Relaxed surfaces of LiCa7Te8F48 (I4mm)

Miller indices refer to the conventional cell with roughly a = 12.0 Å, c = 17.6 Å. A slab's termination, or an adsorbate's site, needn't be the most stable one. Unless it was free, the lattice is the bulk crystal's, which may come from another functional.

A (001) slab (14 Ca, 96 F, 2 Li and 16 Te atoms, net moment 1.6 μB), relaxed in r2SCAN with the first 58 atoms held:
128
Lattice="12.0584 0 0 0 12.0584 0 0 0 31.9507" pbc="T T F"
F 6.029 0 11.434
F 0 6.029 11.434
Te 6.029 6.029 13.631
Te 0 0 13.687
F 4.643 4.643 13.686
F 7.415 4.643 13.686
F 4.643 7.415 13.686
F 7.415 7.415 13.686
Te 6.029 0 13.768
Te 0 6.029 13.768
Ca 2.971 2.971 13.937
Ca 9.087 2.971 13.937
Ca 2.971 9.087 13.937
Ca 9.087 9.087 13.937
F 1.422 1.422 14.065
F 4.622 1.445 14.087
F 7.436 1.445 14.087
F 10.637 1.422 14.065
F 1.445 4.622 14.087
F 10.613 4.622 14.087
F 1.445 7.436 14.087
F 10.613 7.436 14.087
F 1.422 10.637 14.065
F 4.622 10.613 14.087
F 7.436 10.613 14.087
F 10.637 10.637 14.065
F 6.029 6.029 15.515
F 0 0 15.657
F 6.029 0 15.703
F 0 6.029 15.703
F 3.12 3.12 16.247
F 8.938 3.12 16.247
F 3.12 8.938 16.247
F 8.938 8.938 16.247
F 1.588 1.588 17.82
F 10.471 1.588 17.82
F 1.588 10.471 17.82
F 10.471 10.471 17.82
Ca 0 0 17.882
F 4.511 1.665 17.867
F 7.548 1.665 17.867
F 1.665 4.511 17.867
F 10.393 4.511 17.867
F 1.665 7.548 17.867
F 10.393 7.548 17.867
F 4.511 10.393 17.867
F 7.548 10.393 17.867
Ca 6.029 0 18.029
F 4.456 4.456 18.015
F 7.602 4.456 18.015
Ca 0 6.029 18.029
F 4.456 7.602 18.015
F 7.602 7.602 18.015
Te 3.076 3.076 18.199
Te 8.982 3.076 18.199
Te 3.076 8.982 18.199
Te 8.982 8.982 18.199
Li 6.029 6.029 18.425
F 2.918 2.918 7.51
F 9.141 2.918 7.51
F 2.918 9.141 7.51
F 9.141 9.141 7.51
F 4.473 4.473 9.022
F 7.586 4.473 9.022
F 4.473 7.586 9.022
F 7.586 7.586 9.022
F 4.394 1.521 9.109
F 7.664 1.521 9.109
F 1.521 4.394 9.109
F 10.538 4.394 9.109
F 1.521 7.664 9.109
F 10.538 7.664 9.109
F 4.394 10.538 9.109
F 7.664 10.538 9.109
Ca 6.029 6.029 9.226
Ca 6.029 0 9.335
F 1.587 1.587 9.307
F 10.472 1.587 9.307
Ca 0 6.029 9.335
F 1.587 10.472 9.307
F 10.472 10.472 9.307
Te 2.967 2.967 9.377
Te 9.091 2.967 9.377
Te 2.967 9.091 9.377
Te 9.091 9.091 9.377
Li 0 0 9.701
F 0 0 11.493
F 6.029 6.029 11.593
F 2.917 2.917 11.823
F 9.141 2.917 11.823
F 2.917 9.141 11.823
F 9.141 9.141 11.823
F 0 0 20.093
F 6.029 0 20.181
F 0 6.029 20.181
F 3.406 3.406 20.509
F 8.652 3.406 20.509
F 3.406 8.652 20.509
F 8.652 8.652 20.509
F 6.029 6.029 20.562
Te 0 0 22.382
Ca 3.041 3.041 22.521
Ca 9.017 3.041 22.521
Ca 3.041 9.017 22.521
Ca 9.017 9.017 22.521
Te 6.029 0 22.618
F 1.461 1.461 22.601
F 10.598 1.461 22.601
Te 0 6.029 22.618
F 1.461 10.598 22.601
F 10.598 10.598 22.601
Te 6.029 6.029 22.713
F 4.586 1.444 22.891
F 7.472 1.444 22.891
F 1.444 4.586 22.891
F 10.615 4.586 22.891
F 1.444 7.472 22.891
F 10.615 7.472 22.891
F 4.586 10.615 22.891
F 7.472 10.615 22.891
F 4.617 4.617 22.967
F 7.442 4.617 22.967
F 4.617 7.442 22.967
F 7.442 7.442 22.967
F 0 0 24.276
F 6.029 0 24.493
F 0 6.029 24.493
F 6.029 6.029 24.601

A (110) slab (14 Ca, 96 F, 2 Li and 16 Te atoms, net moment 2 μB), relaxed in r2SCAN with the first 64 atoms held:
128
Lattice="12.2083 0 0 -0.298 12.2046 0 0 0 31.8601" pbc="T T F"
F 9.236 2.9 11.801
F 2.799 3.37 11.8
F 8.61 9.324 11.8
F 2.712 9.267 11.852
Ca 11.968 0.234 13.812
F 7.832 1.461 13.812
F 4.795 1.568 13.812
F 10.376 1.788 13.812
F 1.284 1.885 13.812
Te 3.025 3.126 13.812
Te 8.966 3.164 13.812
F 10.64 4.339 13.812
F 1.672 4.534 13.812
F 4.256 4.651 13.812
F 7.382 4.71 13.812
Ca -0.129 5.997 13.812
Li 6.103 5.958 13.812
F 10.46 7.373 13.812
F 7.364 7.836 13.812
F 1.344 7.864 13.812
F 4.021 7.99 13.812
Te 8.859 9.104 13.812
Te 2.672 9.306 13.812
F 7.418 10.422 13.812
F 1.221 10.722 13.812
F 4.081 10.67 13.812
F 10.057 10.875 13.812
Ca 5.912 12.187 13.812
F 9.236 2.9 15.822
F 2.799 3.37 15.824
F 2.712 9.267 15.771
F 8.61 9.324 15.824
F 5.81 6.244 16.037
F 11.924 0.278 16.057
F 0.04 5.955 16.058
F 5.958 12.019 16.058
F 7.627 4.471 17.867
F 4.545 7.478 17.925
Ca 9.145 2.989 18.014
F 4.299 4.907 17.971
Te 5.942 6.115 17.988
F 1.43 7.379 18.048
F 7.11 7.787 17.971
F 4.568 10.595 18.048
Te 6.046 0.057 18.075
F 7.683 1.277 18.102
F 4.376 1.686 18.075
Ca 2.843 3.183 18.075
F 10.821 4.493 18.102
F 1.178 4.807 18.075
Te 12.001 6.159 18.075
F 10.331 7.789 18.075
Ca 2.892 9.092 18.136
Ca 8.798 9.285 18.075
F 7.133 10.909 18.075
Te 12.195 0.013 18.162
F 10.798 1.376 18.225
F 1.155 1.684 18.179
F 10.255 11.009 18.179
F 1.374 10.573 18.283
F 12.064 0.141 20.113
F 0.002 5.917 20.092
F 5.671 6.38 20.093
F 5.996 12.058 20.092
F 12.038 0.167 7.608
F 5.954 0.061 7.669
F 11.995 6.251 7.669
F 5.699 6.352 8.036
F 1.403 10.545 9.09
F 4.228 1.771 9.202
F 10.243 7.934 9.202
F 7.631 4.467 9.342
F 7.647 1.318 9.375
F 1.142 1.707 9.424
F 10.78 4.528 9.375
F 1.121 4.927 9.364
F 7.012 10.964 9.364
F 10.232 11.021 9.424
Te 12.19 0.018 9.492
F 10.798 1.377 9.463
F 1.291 7.511 9.479
Ca 2.87 9.113 9.546
F 4.433 10.731 9.479
Te 5.954 0.161 9.556
Ca 9.12 3.014 9.598
Ca 2.77 3.276 9.61
Te 11.894 6.249 9.556
Ca 8.703 9.355 9.61
F 4.253 4.955 9.767
F 7.061 7.832 9.767
Te 5.907 6.149 9.932
F 4.499 7.524 9.892
F 11.882 0.319 11.598
F 0.244 5.887 11.623
F 6.031 11.817 11.623
F 5.577 6.471 11.946
F 3.255 8.738 20.235
F 2.553 3.421 20.257
F 8.552 9.569 20.257
F 9.033 3.098 20.371
Li -0.034 11.947 21.943
F 1.615 1.647 22.198
F 10.303 10.55 22.198
Te 3.039 2.972 22.315
F 7.415 4.678 22.302
Ca 0.019 6.022 22.296
Ca 5.671 6.379 22.251
Te 9.014 9.094 22.315
Ca 5.891 12.039 22.296
F 7.592 1.748 22.393
Te 8.884 3.244 22.369
F 10.348 4.572 22.393
Te 2.691 9.288 22.383
F 10.229 1.931 22.477
F 1.551 4.274 22.509
F 7.676 10.55 22.509
F 4.641 1.265 22.596
F 10.759 7.534 22.596
F 1.508 7.607 22.577
F 4.342 10.512 22.577
F 1.162 10.779 22.575
F 4.208 4.795 22.684
F 4.106 7.907 22.701
F 7.22 7.881 22.684
F 2.84 2.864 24.194
F 9.116 9.295 24.194
F 8.822 3.304 24.251
F 2.656 9.322 24.26
